Relaxed crystal structures

Ba3Sc2O6 (R-3c), relaxed in r2SCAN:
{"group": "R-3c", "cell": {"a": 10.375, "c": 11.409}, "sites": [["Ba", "18e", 0.3602, 0, 0.25], ["Sc", "6a", 0, 0, 0.25], ["Sc", "6b", 0, 0, 0], ["O", "36f", 0.164, 0.0202, 0.1207]]}

Ba2Sc2O5 (Pc), relaxed in r2SCAN:
{"group": "Pc", "cell": {"a": 16.586, "b": 5.935, "c": 5.895, "beta": 89.86}, "sites": [["Ba", "2a", 0.142, 0.7618, 0.5], ["Ba", "2a", 0.3675, 0.7523, 0.5008], ["Ba", "2a", 0.6143, 0.7525, 0.4994], ["Ba", "2a", 0.8499, 0.7555, 0.4971], ["Sc", "2a", -0.0038, 0.6794, 0.9624], ["Sc", "2a", 0.2493, 0.7484, 0.0014], ["Sc", "2a", 0.4906, 0.7475, 0], ["Sc", "2a", 0.757, 0.7534, -0.0003], ["O", "2a", -0.0088, 0.6065, 0.6352], ["O", "2a", 0.1038, 0.7898, 0.0112], ["O", "2a", 0.2502, 0.0027, 0.2488], ["O", "2a", 0.2412, 0.5002, 0.2516], ["O", "2a", 0.3746, 0.7359, 0.001], ["O", "2a", 0.515, -0.0001, 0.2499], ["O", "2a", 0.5196, 0.4998, 0.2496], ["O", "2a", 0.7354, 0.0026, 0.2468], ["O", "2a", 0.7443, 0.5002, 0.2491], ["O", "2a", 0.8783, 0.7886, 0.0069]]}

Ba4Sc6O13 (Iba2), relaxed in r2SCAN:
{"group": "Iba2", "cell": {"a": 11.664, "b": 20.467, "c": 5.74}, "sites": [["Ba", "8c", 0.1284, 0.1552, 0.5], ["Ba", "8c", 0.3734, 0.162, -0.0062], ["Sc", "8c", 0.1237, 0.2504, -0.0047], ["Sc", "8c", 0.128, 0.0341, 0.0616], ["Sc", "8c", 0.3959, 0.0484, 0.4961], ["O", "4a", 0, 0, 0.295], ["O", "8c", 0.0017, 0.2417, 0.2489], ["O", "8c", 0.2498, 0.2524, 0.2464], ["O", "8c", 0.1296, 0.1274, 0.0012], ["O", "8c", 0.3802, 0.145, 0.4811], ["O", "8c", 0.2277, 0.0294, 0.3684], ["O", "8c", 0.4333, 0.0474, 0.8452]]}

Ba2Sc2O5 (Pbcm), relaxed in r2SCAN:
{"group": "Pbcm", "cell": {"a": 5.936, "b": 12.12, "c": 16.319}, "sites": [["Ba", "8e", 0.4956, 0.0068, 0.1091], ["Ba", "8e", 0.9972, 0.7431, 0.109], ["Sc", "4a", 0, 0, 0], ["Sc", "4c", 0.4984, 0.25, 0], ["Sc", "4d", 0.9705, 0.966, 0.25], ["Sc", "4d", 0.4704, 0.784, 0.25], ["O", "4d", 0.65, 0.9219, 0.25], ["O", "4d", 0.15, 0.8281, 0.25], ["O", "8e", 0.0133, 0.0243, 0.1373], ["O", "8e", 0.5105, 0.7256, 0.1372], ["O", "8e", 0.25, 0.1246, 0.9905], ["O", "8e", 0.7501, 0.1254, 0.9945]]}

Ba2Sc2O5 (P4/mbm), relaxed in r2SCAN:
{"group": "P4/mbm", "cell": {"a": 11.811, "c": 4.048}, "sites": [["Ba", "2a", 0, 0, 0], ["Ba", "2d", 0, 0.5, 0], ["Ba", "4g", 0.2423, 0.7423, 0], ["Sc", "8j", 0.992, 0.244, 0.5], ["O", "4h", 0.1125, 0.6125, 0.5], ["O", "8j", 0.1303, 0.1287, 0.5], ["O", "8i", 0.027, 0.2686, 0]]}
